Relaxed surfaces of DyBiSe3 (Pnma)

Miller indices refer to the conventional cell with roughly a = 11.3 Å, b = 4.0 Å, c = 11.5 Å. A slab's termination, or an adsorbate's site, needn't be the most stable one. Unless it was free, the lattice is the bulk crystal's, which may come from another functional.

A (013) slab (16 Bi, 16 Dy and 48 Se atoms), relaxed in r2SCAN+rVV10:
80
Lattice="11.5008 0 0 0 16.5053 0 0 0 24.9306" pbc="T T F"
Se 2.986 3.652 7.404
Se 2.764 11.905 7.404
Se 10.049 1.314 7.933
Se 7.203 9.566 7.933
Se 0.315 7.052 8.031
Se 5.435 15.304 8.031
Dy 3.802 1.132 8.194
Bi 11.298 4.244 8.151
Dy 1.948 9.385 8.194
Bi 5.953 12.496 8.151
Bi 5.083 4.815 8.637
Se 3.961 7.428 8.591
Bi 0.667 13.068 8.637
Se 1.789 15.681 8.591
Se 6.349 2.141 8.726
Se 10.902 10.394 8.726
Se 8.899 5.155 8.908
Se 8.352 13.407 8.908
Dy 9.304 8.008 9.224
Dy 7.947 16.26 9.224
Bi 11.352 0.958 10.237
Bi 5.9 9.211 10.237
Dy 2.01 6.601 10.579
Dy 3.741 14.854 10.579
Se 7.06 6.756 10.689
Se 10.191 15.009 10.689
Se 0.422 4.151 10.821
Se 5.329 12.404 10.821
Se 3.269 1.21 10.877
Se 2.481 9.462 10.877
Se 4.205 4.677 11.243
Se 1.545 12.93 11.243
Se 9.02 2.134 11.533
Se 10.887 7.482 11.529
Se 8.231 10.386 11.533
Se 6.364 15.735 11.529
Bi 5.837 2.023 11.552
Bi 11.414 10.276 11.552
Dy 9.248 5.088 11.803
Dy 8.004 13.341 11.803
Dy 2.253 3.466 13.128
Dy 3.497 11.719 13.128
Se 0.614 1.072 13.402
Se 2.481 6.42 13.397
Bi 5.664 6.531 13.379
Se 5.137 9.325 13.402
Se 3.27 14.673 13.397
Bi 0.086 14.784 13.379
Se 7.296 3.877 13.688
Se 9.956 12.13 13.688
Se 11.079 4.403 14.11
Se 8.232 7.345 14.054
Se 6.172 12.656 14.11
Se 9.019 15.597 14.054
Se 4.441 1.798 14.241
Se 1.31 10.051 14.241
Dy 9.491 1.953 14.351
Dy 7.76 10.206 14.351
Bi 0.149 7.596 14.694
Bi 5.601 15.849 14.694
Dy 2.197 0.547 15.707
Dy 3.553 8.799 15.707
Se 2.601 3.399 16.023
Se 3.149 11.652 16.023
Se 5.152 6.413 16.204
Se 0.599 14.666 16.204
Se 7.54 1.126 16.34
Bi 6.417 3.739 16.294
Se 9.712 9.378 16.34
Bi 10.834 11.991 16.294
Dy 7.699 7.422 16.736
Dy 9.553 15.675 16.736
Bi 0.203 4.31 16.779
Bi 5.548 12.563 16.779
Se 11.186 1.502 16.9
Se 6.066 9.755 16.9
Se 1.452 7.241 16.998
Se 4.298 15.493 16.998
Se 8.515 4.902 17.526
Se 8.736 13.155 17.526

A (101) slab (8 Bi, 8 Dy and 24 Se atoms), relaxed in r2SCAN+rVV10 with the first 22 atoms held:
40
Lattice="3.9608 0 0 0 16.2329 0 0 0 32.8186" pbc="T T F"
Se 2.971 4.818 12.023
Se 0.99 11.415 12.679
Se 2.971 14.929 12.968
Se 0.99 7.505 13.658
Dy 2.971 1.517 13.893
Dy 2.971 9.664 13.863
Bi 2.971 5.549 14.661
Bi 0.99 13.933 14.928
Se 0.99 3.446 14.966
Se 0.99 0.341 15.648
Se 0.99 10.745 15.786
Se 2.971 13.636 17.032
Se 2.971 7.807 17.17
Se 2.971 4.703 17.852
Bi 2.971 10.448 17.891
Bi 0.99 2.599 18.158
Dy 0.99 6.631 18.925
Dy 0.99 14.717 18.956
Se 2.971 0.643 19.161
Se 0.99 9.452 19.851
Se 2.971 12.966 20.14
Se 0.99 3.33 20.795
Se 0.99 4.479 8.821
Se 2.971 0.028 8.982
Se 2.971 12.902 9.53
Bi 2.971 2.749 9.918
Bi 0.99 10.958 10.063
Dy 0.99 15.116 10.614
Se 2.971 8.593 10.739
Dy 0.99 6.509 10.91
Se 0.99 1.452 11.827
Se 2.971 6.696 20.992
Dy 2.971 1.639 21.909
Se 0.99 15.788 22.079
Dy 2.971 9.265 22.204
Bi 2.971 13.423 22.755
Bi 0.99 5.399 22.901
Se 0.99 11.479 23.288
Se 0.99 8.12 23.836
Se 2.971 3.669 23.997

A (100) slab (4 Bi, 4 Dy and 12 Se atoms), relaxed in r2SCAN+rVV10:
20
Lattice="3.9608 0 0 0 11.4559 0 0 0 26.2272" pbc="T T F"
Se 2.971 3.908 7.412
Se 0.99 0.458 8.265
Dy 0.99 5.408 8.629
Bi 2.971 1.925 9.426
Se 2.971 7.294 9.444
Bi 0.99 9.358 10.433
Se 0.99 4.173 10.997
Se 2.971 11.045 11.648
Dy 2.971 5.825 12.272
Se 0.99 7.87 12.674
Se 2.971 2.142 13.553
Dy 0.99 0.097 13.955
Se 0.99 5.317 14.579
Se 2.971 9.901 15.23
Bi 2.971 3.63 15.795
Se 0.99 1.566 16.783
Bi 0.99 7.653 16.801
Dy 2.971 11.136 17.598
Se 2.971 6.186 17.962
Se 0.99 9.636 18.815

A (111) slab (12 Bi, 12 Dy and 36 Se atoms), relaxed in r2SCAN+rVV10 with the first 20 atoms held:
60
Lattice="12.1213 0 0 -1.2942 12.0947 0 0 0 25.5384" pbc="T T F"
Se 0.424 5.932 11.247
Bi 4.23 10.236 11.23
Se 5.749 4.927 11.306
Se 2.951 7.837 11.546
Se 8.225 0.002 11.606
Se 9.012 7.253 11.736
Se 1.606 11.249 12.15
Dy 7.011 2.54 12.542
Bi 3.125 4.65 12.646
Dy 0.344 8.592 12.556
Bi 10.291 5.127 12.892
Dy 0.95 1.186 12.983
Dy 6.405 7.238 12.996
Se 10.515 10.624 13.389
Se 4.404 2.524 13.803
Se 5.19 9.776 13.932
Se 10.464 1.941 13.993
Se 7.667 4.851 14.232
Se 0.87 3.845 14.292
Bi 7.891 11.636 14.309
Se 6.998 3.801 7.613
Se 1.672 5.019 7.609
Se 4.34 6.747 7.806
Bi 5.5 9.191 7.863
Se 7.894 11.446 7.919
Se 10.211 6.291 8.018
Se 2.964 10.092 8.458
Bi 4.598 4.047 8.881
Dy 1.706 7.456 9.025
Dy 7.926 1.514 9.111
Bi -0.421 4.353 9.08
Dy 7.922 5.835 9.457
Se -0.191 9.549 9.612
Dy 2.49 0.065 9.714
Se 5.336 1.368 10.031
Bi 9.224 10.618 10.176
Se 11.929 0.814 10.309
Se 6.608 8.57 10.253
Se 8.964 3.539 10.711
Se 2.088 2.762 10.84
Se 11.328 7.015 14.699
Se 4.452 6.239 14.828
Se 1.487 8.963 15.229
Se 6.808 1.207 15.285
Bi 2.898 11.254 15.362
Se 8.079 8.41 15.507
Dy 10.926 9.712 15.825
Se 1.485 0.228 15.926
Dy 5.494 3.942 16.081
Dy 5.489 8.264 16.428
Dy 11.709 2.321 16.514
Bi 1.716 5.424 16.459
Bi 8.818 5.73 16.657
Se 9.157 11.78 17.081
Se 3.205 3.486 17.521
Se 4.227 10.426 17.62
Bi 7.915 0.587 17.676
Se 9.076 3.031 17.732
Se -0.377 4.759 17.93
Se 6.417 5.977 17.925

A (113) slab (16 Bi, 16 Dy and 48 Se atoms), relaxed in r2SCAN+rVV10 with the first 34 atoms held:
80
Lattice="12.1638 0 0 3.8691 16.0454 0 0 0 26.8258" pbc="T T F"
Se 14.327 12.047 11.473
Bi 4.013 14.282 11.623
Se 1.43 0.886 11.908
Dy 3.658 2.8 11.926
Se 11.412 7.908 11.874
Dy 11.674 10.792 11.895
Se 13.927 15.79 12.017
Se 4.685 5.499 12.135
Dy 11.086 2.444 12.226
Se 1.15 4.358 12.244
Dy 6.938 10.498 12.257
Se 7.2 13.382 12.278
Bi 2.436 7.008 12.529
Se 4.286 9.242 12.68
Bi 7.873 4.862 13.048
Se 7.877 7.821 13.017
Se 5.02 0.576 13.336
Se 8.433 2.046 13.49
Se 9.446 10.847 13.808
Bi 9.45 13.806 13.778
Se 13.037 9.425 14.146
Bi 14.887 11.66 14.297
Se 10.122 5.285 14.548
Dy 2.368 0.178 14.599
Dy 10.384 8.17 14.569
Se 4.009 14.309 14.582
Se 12.637 13.168 14.691
Se 3.396 2.877 14.809
Se 12.024 1.736 14.918
Dy 5.649 7.876 14.93
Dy 13.665 15.868 14.9
Se 5.91 10.76 14.952
Bi 1.146 4.386 15.203
Se 2.996 6.62 15.353
Se 10.58 13.116 7.666
Bi 10.645 10.395 7.843
Se 10.943 6.949 8.078
Se 15.505 14.572 8.865
Se 6.159 7.676 8.97
Bi 1.264 0.91 9.112
Se 2.583 3.482 9.076
Se 12.919 10.574 9.156
Se 11.277 2.442 9.34
Se 8.234 15.85 9.282
Dy 4.566 5.429 9.441
Dy 12.987 13.381 9.417
Se 2.338 7.066 9.623
Dy 12.375 5.102 9.686
Dy 8.497 13.087 9.729
Bi 4.289 9.389 9.799
Se 5.872 11.654 9.875
Bi 9.344 7.27 10.179
Se 9.3 10.332 10.229
Se 6.116 3.163 10.491
Se 9.587 4.549 10.811
Bi 6.367 0.509 10.866
Se 10.858 13.494 11.227
Se 6.465 5.174 15.598
Bi 7.086 2.113 15.96
Se 7.736 14.119 16.015
Se 11.207 15.504 16.335
Se 8.022 8.336 16.597
Bi 7.979 11.398 16.647
Se 11.45 7.014 16.95
Bi 13.034 9.279 17.027
Dy 8.825 5.58 17.097
Dy 4.948 13.565 17.14
Se 2.821 11.601 17.203
Dy 4.336 5.287 17.409
Dy 12.757 13.239 17.385
Se 2.176 0.181 17.485
Se 9.089 2.817 17.544
Bi 12.19 1.713 17.713
Se 4.404 8.093 17.67
Se 14.739 15.186 17.75
Se 11.163 10.991 17.856
Se 1.818 4.096 17.961
Se 6.379 11.718 18.748
Bi 6.678 8.273 18.982
Se 6.742 5.551 19.16

A (210) slab (16 Bi, 16 Dy and 48 Se atoms), relaxed in r2SCAN+rVV10 with the first 32 atoms held:
80
Lattice="11.4559 0 0 0 13.9649 0 0 0 28.417" pbc="T T F"
Bi 3.449 0.406 11.869
Se 9.36 3.8 11.936
Bi 2.279 7.389 11.869
Se 7.824 10.783 11.936
Se 10.099 0.159 12.039
Se 7.085 7.142 12.039
Se 1.357 2.088 13.116
Se 4.371 9.07 13.116
Se 3.632 5.429 13.219
Se 2.096 12.411 13.219
Bi 8.007 1.841 13.286
Bi 9.176 8.823 13.286
Dy 11.434 4.59 13.797
Dy 5.75 11.572 13.797
Se 5.149 0.48 14.223
Se 6.307 4.014 14.194
Se 0.579 7.462 14.223
Se 10.877 10.996 14.194
Dy 5.706 6.886 14.62
Dy 0.022 13.868 14.62
Bi 3.449 2.653 15.131
Bi 2.279 9.635 15.131
Se 9.36 6.047 15.198
Se 7.824 13.029 15.198
Se 10.099 2.406 15.301
Se 7.085 9.388 15.301
Se 1.357 4.334 16.378
Se 4.371 11.317 16.378
Se 2.096 0.693 16.481
Bi 8.007 4.087 16.548
Se 3.632 7.676 16.481
Bi 9.176 11.07 16.548
Se 10.971 6.789 7.506
Se 6.213 13.772 7.506
Dy 6.532 2.403 8.442
Dy 10.652 9.386 8.442
Se 9.28 1.806 8.622
Se 6.948 5.095 8.583
Bi 2.355 5.379 8.63
Se 7.904 8.788 8.622
Se 10.236 12.078 8.583
Bi 3.373 12.362 8.63
Se 3.806 3.219 9.422
Se 1.922 10.201 9.422
Bi 9.11 6.454 9.5
Bi 8.073 13.436 9.5
Se 1.496 -0.001 9.772
Se 4.232 6.981 9.772
Dy 11.241 2.24 10.609
Dy 5.943 9.222 10.609
Se 0.625 5.103 10.723
Se 5.103 12.085 10.723
Se 6.242 1.902 11.108
Se 10.942 8.884 11.108
Dy 5.656 4.747 11.227
Dy 0.072 11.729 11.227
Dy 11.384 6.729 17.19
Dy 5.8 13.712 17.19
Se 5.214 2.592 17.309
Se 0.514 9.574 17.309
Se 6.353 6.373 17.694
Se 10.831 13.356 17.694
Dy 0.215 2.254 17.808
Dy 5.513 9.236 17.808
Se 9.959 4.495 18.645
Se 7.224 11.477 18.645
Bi 3.383 5.022 18.917
Bi 2.345 12.004 18.917
Se 7.65 1.274 18.995
Se 9.534 8.257 18.995
Se 2.176 2.688 19.795
Bi 8.083 6.097 19.787
Se 1.22 6.381 19.834
Se 3.552 9.67 19.795
Bi 9.101 13.079 19.787
Se 4.508 13.363 19.834
Dy 4.924 2.09 19.975
Dy 0.804 9.073 19.975
Se 5.243 4.687 20.911
Se 0.485 11.669 20.911

A (213) slab (20 Bi, 20 Dy and 60 Se atoms), relaxed in r2SCAN+rVV10:
100
Lattice="13.9649 0 0 6.7401 15.0664 0 0 0 27.143" pbc="T T F"
Se 17.333 10.806 7.098
Se 8.535 3.15 7.25
Se 13.005 10.563 7.682
Se 7.138 13.263 7.74
Se 14.661 2.206 7.911
Bi 2.505 0.267 8.237
Bi 12.891 7.916 8.342
Se 4.266 2.587 8.424
Dy 18.332 12.956 8.362
Dy 2.188 4.544 8.648
Se 4.542 6.17 8.575
Bi 9.499 1.475 8.938
Se 13.123 4.707 8.897
Se 15.608 13.484 8.905
Dy 6.576 4.209 8.999
Se 8.448 6.334 8.991
Dy 15.46 10.659 9
Bi 6.635 8.235 9.151
Se 8.666 10.225 9.595
Se 11.885 14.03 9.607
Se 15.176 7.87 9.73
Dy 11.357 11.325 9.909
Se 18.889 11.022 10.205
Bi 7.192 12.748 10.422
Se 19.098 14.88 10.5
Se 7.406 1.769 10.661
Dy 13.756 2.409 10.656
Bi 11.153 5.453 10.737
Se 11.622 8.384 10.7
Se 1.946 0.398 10.911
Dy 4.474 1.777 11.229
Se 2.325 3.887 11.219
Bi 14.124 13.995 11.234
Se 10.881 2.659 11.296
Se 13.675 11.112 11.523
Se 5.963 4.332 11.744
Bi 4.082 6.325 11.659
Se 6.285 8.154 11.917
Dy 9.112 8.981 12.181
Se 9.837 11.799 12.3
Se 13.126 5.566 12.597
Dy 13.864 8.377 12.583
Se 16.628 8.994 12.664
Bi 18.805 11.023 12.989
Se 9.304 6.178 13.119
Se 16.902 12.912 13.093
Bi 8.679 3.18 13.216
Dy 11.622 0.309 13.26
Se 11.948 14.644 13.291
Se 14.138 1.749 13.505
Se 6.567 13.318 13.638
Se 8.757 0.422 13.852
Bi 12.026 11.887 13.927
Dy 9.083 14.757 13.883
Se 11.401 8.888 14.024
Se 3.803 2.155 14.05
Bi 1.9 4.043 14.154
Se 4.077 6.073 14.479
Se 7.579 9.5 14.546
Dy 6.841 6.689 14.56
Se 10.868 3.267 14.844
Dy 11.593 6.086 14.963
Se 14.421 6.912 15.226
Se 14.742 10.734 15.399
Bi 16.623 8.741 15.484
Se 7.03 3.954 15.621
Se 9.824 12.408 15.847
Bi 6.581 1.072 15.909
Se 18.38 11.18 15.924
Dy 16.231 13.289 15.914
Se 18.759 14.669 16.232
Se 9.083 6.683 16.443
Bi 9.552 9.614 16.406
Dy 6.949 12.657 16.487
Se 13.299 13.297 16.482
Se 1.608 0.186 16.643
Bi 13.513 2.318 16.721
Se 1.816 4.044 16.938
Dy 9.348 3.741 17.234
Se 5.529 7.196 17.413
Se 8.82 1.036 17.536
Se 12.039 4.842 17.548
Bi 14.07 6.831 17.992
Dy 5.245 4.407 18.143
Dy 14.129 10.857 18.144
Se 5.097 1.582 18.238
Se 12.258 8.732 18.152
Se 7.582 10.359 18.246
Bi 11.206 13.591 18.205
Dy 18.517 10.523 18.495
Se 16.163 8.896 18.568
Se 16.439 12.48 18.719
Dy 2.373 2.11 18.781
Bi 7.815 7.151 18.801
Bi 18.2 14.8 18.906
Se 6.044 12.861 19.232
Se 13.567 1.804 19.404
Se 7.7 4.504 19.461
Se 12.17 11.917 19.893
Se 3.372 4.261 20.045

A (210) slab (16 Bi, 16 Dy and 48 Se atoms), relaxed in r2SCAN+rVV10 with the first 40 atoms held:
80
Lattice="11.4559 0 0 0 13.9649 0 0 0 29.8042" pbc="T T F"
Se 4.371 4.577 12.178
Se 1.357 11.559 12.178
Se 3.632 0.936 12.282
Bi 9.176 4.33 12.349
Se 2.096 7.918 12.282
Bi 8.007 11.312 12.349
Dy 11.434 0.097 12.86
Dy 5.75 7.079 12.86
Se 0.579 2.969 13.286
Se 10.877 6.503 13.256
Se 5.149 9.951 13.286
Se 6.307 13.485 13.256
Dy 5.706 2.392 13.683
Dy 0.022 9.375 13.683
Bi 2.279 5.142 14.194
Bi 3.449 12.124 14.194
Se 9.36 1.554 14.261
Se 7.824 8.536 14.261
Se 7.085 4.895 14.364
Se 10.099 11.877 14.364
Se 4.371 6.823 15.44
Se 1.357 13.806 15.44
Se 3.632 3.182 15.544
Se 2.096 10.165 15.544
Bi 9.176 6.576 15.61
Bi 8.007 13.559 15.61
Dy 11.434 2.343 16.121
Dy 5.75 9.326 16.121
Se 6.307 1.767 16.518
Se 0.579 5.215 16.548
Se 10.877 8.749 16.518
Se 5.149 12.198 16.548
Dy 5.706 4.639 16.945
Dy 0.022 11.622 16.945
Bi 3.449 0.406 17.456
Se 9.36 3.8 17.523
Bi 2.279 7.389 17.456
Se 7.824 10.783 17.523
Se 10.099 0.159 17.626
Se 7.085 7.142 17.626
Bi 2.254 0.605 7.91
Bi 3.474 7.588 7.91
Se 3.255 5.013 8.279
Se 2.473 11.996 8.279
Se 4.542 1.838 8.705
Se 1.186 8.821 8.705
Dy 5.644 4.617 9.833
Dy 0.084 11.599 9.833
Se 0.446 0.826 9.942
Se 5.282 7.809 9.942
Se 11.043 4.497 10.095
Se 6.141 11.48 10.095
Dy 5.764 0.199 10.604
Dy 11.42 7.182 10.604
Bi 2.046 2.994 10.882
Se 7.757 6.193 10.91
Bi 3.682 9.977 10.882
Se 9.427 13.176 10.91
Se 7.169 2.559 11.062
Se 10.015 9.542 11.062
Se 1.441 2.176 18.743
Se 4.287 9.159 18.743
Bi 7.774 1.741 18.923
Se 3.699 5.525 18.894
Bi 9.41 8.724 18.923
Se 2.029 12.507 18.894
Dy 0.036 4.536 19.2
Dy 5.692 11.519 19.2
Se 5.315 0.238 19.709
Se 0.413 7.221 19.709
Se 6.174 3.91 19.862
Se 11.01 10.892 19.862
Dy 11.372 0.119 19.972
Dy 5.812 7.102 19.972
Se 10.27 2.898 21.099
Se 6.914 9.88 21.099
Se 8.201 6.705 21.525
Se 8.983 13.687 21.525
Bi 7.982 4.131 21.894
Bi 9.202 11.113 21.894

A (311) slab (16 Bi, 16 Dy and 48 Se atoms), relaxed in r2SCAN+rVV10 with the first 24 atoms held:
80
Lattice="12.1213 0 0 -3.8827 16.0743 0 0 0 26.0317" pbc="T T F"
Se 10.464 0.705 11.401
Bi 1.831 5.153 11.672
Bi 8.996 5.691 11.681
Se 0.363 10.138 11.952
Se 6.423 9.699 12.381
Se 7.927 13.453 12.371
Dy 5.717 3.215 12.513
Se 9.957 8.298 12.528
Dy -2.245 11.262 12.524
Bi 5.303 14.768 12.747
Se 6.931 0.525 12.798
Se 6.373 6.036 13.005
Se 3.16 7.423 13.027
Se 2.602 12.934 13.233
Bi 0.347 14.765 13.284
Dy -0.344 2.197 13.508
Se -0.424 5.161 13.504
Dy 3.816 10.244 13.518
Se 1.606 0.006 13.661
Se 3.109 3.76 13.651
Se 9.17 3.321 14.079
Bi 0.537 7.769 14.35
Bi 7.702 8.306 14.36
Se -0.931 12.754 14.631
Se 5.883 2.128 7.565
Se 5.065 7.316 7.833
Bi 2.914 9.02 8.041
Se -1.897 16.052 8.077
Se 0.343 10.828 8.218
Se 1.327 14.402 8.414
Dy 6.28 4.861 8.509
Dy -1.333 13.184 8.459
Se 8.013 14.043 8.64
Bi 3.385 2.201 8.653
Se 1.4 7.239 9.207
Bi 10.591 2.874 9.516
Se 7.773 6.976 9.636
Se 9.289 10.853 9.629
Dy 6.619 0.346 9.829
Se -1.018 5.466 9.78
Dy -0.843 8.829 9.935
Bi 6.837 12.152 10.148
Se 4.407 14.071 10.131
Se 4.015 10.21 10.246
Bi 1.808 12.343 10.206
Se 7.807 3.21 10.31
Se 4.455 4.758 10.443
Dy -2.923 15.66 10.699
Se 0.914 2.53 10.827
Dy 5.209 7.597 10.764
Se 4.218 1.159 10.993
Se -1.02 13.472 11.118
Se 6.67 16.062 14.914
Se 5.315 12.3 15.039
Se 8.619 10.929 15.205
Dy 4.324 5.862 15.268
Dy 8.573 13.873 15.333
Se 5.078 8.701 15.589
Se 1.726 10.249 15.721
Bi 7.725 1.116 15.825
Se 5.518 3.249 15.785
Bi 2.695 1.307 15.884
Se 1.243 15.463 15.901
Dy 10.376 4.63 16.096
Dy 2.914 13.113 16.202
Se -1.57 7.993 16.251
Se 0.244 2.606 16.403
Se 1.76 6.483 16.395
Bi -1.059 10.585 16.516
Se 8.133 6.22 16.824
Bi 6.147 11.258 17.379
Se -2.362 15.491 17.392
Dy 3.253 8.598 17.523
Dy 10.866 0.275 17.573
Se 4.323 15.131 17.618
Se 9.19 2.631 17.814
Bi 6.619 4.439 17.99
Se 7.547 13.481 17.955
Se 4.468 6.143 18.199
Se 3.65 11.331 18.467

A (312) slab (20 Bi, 20 Dy and 60 Se atoms), relaxed in r2SCAN+rVV10 with the first 32 atoms held:
100
Lattice="13.9279 0 0 -6.758 15.0926 0 0 0 26.8491" pbc="T T F"
Se 5.49 14.748 11.291
Bi -0.941 7.714 11.432
Dy 1.913 10.785 11.412
Se 8.383 10.031 11.605
Se -3.345 12.325 11.652
Dy 7.751 12.925 11.732
Dy 11.094 4.278 12.635
Se 8.262 4.877 12.715
Se 10.462 7.172 12.761
Bi 5.858 9.488 12.935
Dy 3.004 6.417 12.954
Se -0.573 2.455 13.076
Se -0.347 10.056 13.14
Bi 2.273 1.654 13.18
Se 4.624 3.965 13.348
Se 2.493 12.912 13.29
Se 4.798 0.254 13.501
Se 0.172 6.4 13.559
Bi 7.149 2.566 13.67
Se 3.012 9.256 13.709
Se 9.996 1.765 13.774
Bi -3.194 9.824 13.914
Dy -0.339 12.895 13.895
Se 6.131 12.14 14.088
Se -5.598 14.435 14.134
Dy 5.498 15.034 14.214
Dy 8.842 6.387 15.117
Se 6.009 6.987 15.197
Se 8.209 9.281 15.244
Dy 0.751 8.527 15.437
Bi 3.606 11.597 15.417
Se 11.102 4.564 15.558
Se 12.948 0.54 7.767
Se 0.873 3.001 7.77
Dy 1.887 0.337 8.006
Se 4.169 5.907 8.007
Se -2.848 13.305 8.016
Se 6.754 8.953 8.059
Se 2.118 15.034 8.179
Dy 7.2 2.104 8.331
Bi 0.135 12.164 8.318
Se 4.492 1.997 8.352
Se 7.591 4.849 8.538
Bi 10.409 5.049 8.527
Se 2.57 10.982 8.54
Bi 1.62 5.455 8.7
Se 7.912 12.728 8.737
Se 10.422 7.782 8.836
Bi 5.265 13.348 8.891
Dy 4.207 8.575 9.148
Se -1.197 10.014 9.089
Dy -3.871 10.886 9.35
Bi 7.904 7.641 10.011
Dy -0.568 2.21 10.118
Se 10.504 2.716 10.24
Dy 5.04 4.333 10.312
Se -1.296 5.09 10.296
Bi -2.258 14.592 10.49
Se 1.688 0.376 10.701
Se 1.855 7.95 10.705
Bi 9.191 0.316 10.889
Se 4.762 10.822 10.877
Se 0.295 13.185 10.916
Se 6.768 1.813 10.958
Se 2.316 4.296 11.022
Se 5.261 7.054 11.305
Se -2.596 12.258 15.544
Se 0.349 15.016 15.827
Se 2.654 2.406 15.891
Se 2.369 6.127 15.933
Bi 0.232 3.903 15.96
Se -2.097 8.49 15.972
Se 7.735 3.843 16.149
Se 0.809 11.361 16.145
Bi 4.923 4.72 16.359
Dy -2.375 14.979 16.537
Se 12.847 1.503 16.609
Se 3.96 14.222 16.553
Dy 9.991 2.009 16.732
Bi 8.688 11.67 16.838
Dy 6.535 8.426 17.499
Dy -1.542 10.737 17.701
Se 3.862 9.298 17.76
Bi -2.601 5.963 17.958
Se 6.17 11.53 18.013
Se 8.68 6.584 18.112
Bi 1.044 13.857 18.149
Se 0.095 8.33 18.309
Bi 6.184 14.263 18.322
Se -4.926 14.462 18.311
Dy 2.222 2.115 18.519
Se 4.931 2.222 18.497
Bi 2.53 7.148 18.531
Se 0.546 4.278 18.67
Dy 7.536 3.882 18.843
Se 5.512 6.007 18.833
Se -4.089 10.359 18.79
Se -1.505 13.405 18.842
Se 8.55 1.218 19.079
Se 10.402 3.679 19.082

A (212) slab (16 Bi, 16 Dy and 48 Se atoms), relaxed in r2SCAN+rVV10 with the first 34 atoms held:
80
Lattice="13.9279 0 0 -4.5054 13.2182 0 0 0 27.0859" pbc="T T F"
Dy 1.672 0.672 11.757
Se -1.039 6.516 11.827
Dy 6.419 7.293 11.779
Bi 2.273 11.21 11.799
Se -0.573 12.017 11.848
Se 12.767 1.246 11.949
Se 4.798 9.775 11.852
Se 1.16 8.761 12.303
Se 9.129 0.231 12.399
Se 1.039 3.491 12.425
Se 9.996 11.208 12.404
Dy 7.509 2.714 12.473
Dy -1.672 9.335 12.494
Bi 7.149 12.014 12.452
Bi 10.364 5.733 13.03
Se 4.677 2.583 13.063
Se 4.158 6.253 13.339
Se 7.517 5.36 13.747
Se 6.998 9.03 14.023
Bi 1.312 5.879 14.055
Dy -0.581 2.278 14.592
Dy 4.166 8.899 14.613
Bi 0.021 12.816 14.634
Se 1.679 0.404 14.682
Se 10.636 8.122 14.661
Se 2.546 11.381 14.687
Se 10.515 2.852 14.783
Se -1.092 10.367 15.137
Se 6.877 1.837 15.234
Se 7.743 12.814 15.238
Bi 9.402 0.402 15.286
Dy 5.257 4.319 15.307
Se -1.214 5.096 15.259
Dy 10.003 10.941 15.329
Se 8.901 2.994 7.695
Se 11.339 6.054 8.033
Bi 6.304 2.743 8.418
Se 1.145 5.277 8.777
Se 1.726 10.536 8.927
Se 7.167 8.059 8.966
Dy 8.895 5.551 9.147
Bi 4.773 9.386 9.063
Se -3.382 12.748 9.056
Dy -0.641 12.095 9.203
Se 3.562 7.125 9.546
Se -1.718 9.51 9.525
Se 3.285 1.798 9.555
Se 6.805 12.017 9.613
Bi -1.189 4.614 9.745
Dy 0.786 7.892 9.706
Bi 9.495 10.37 9.762
Dy 9.894 1.224 9.879
Se 7.062 0.87 10.123
Se 6.395 4.553 10.45
Se 9.838 3.711 11.083
Bi 3.446 4.111 11.087
Se 9.271 7.424 11.258
Se 2.405 4.188 15.828
Bi 8.229 7.501 15.999
Se 1.837 7.901 16.003
Se 5.28 7.059 16.636
Se 4.613 10.742 16.963
Dy 1.781 10.389 17.207
Bi 2.18 1.242 17.324
Bi -1.064 6.998 17.341
Dy 10.889 3.721 17.38
Se 8.113 4.487 17.54
Se 8.391 9.814 17.53
Se 0.365 12.813 17.473
Se -0.535 2.102 17.561
Dy 2.78 6.061 17.939
Dy 7.811 12.736 17.883
Bi 6.902 2.226 18.022
Se -3.376 12.082 18.03
Se 4.508 3.554 18.12
Se 9.949 1.077 18.158
Se 10.53 6.335 18.309
Bi 5.371 8.869 18.668
Se 0.336 5.559 19.053
Se 2.775 8.618 19.391
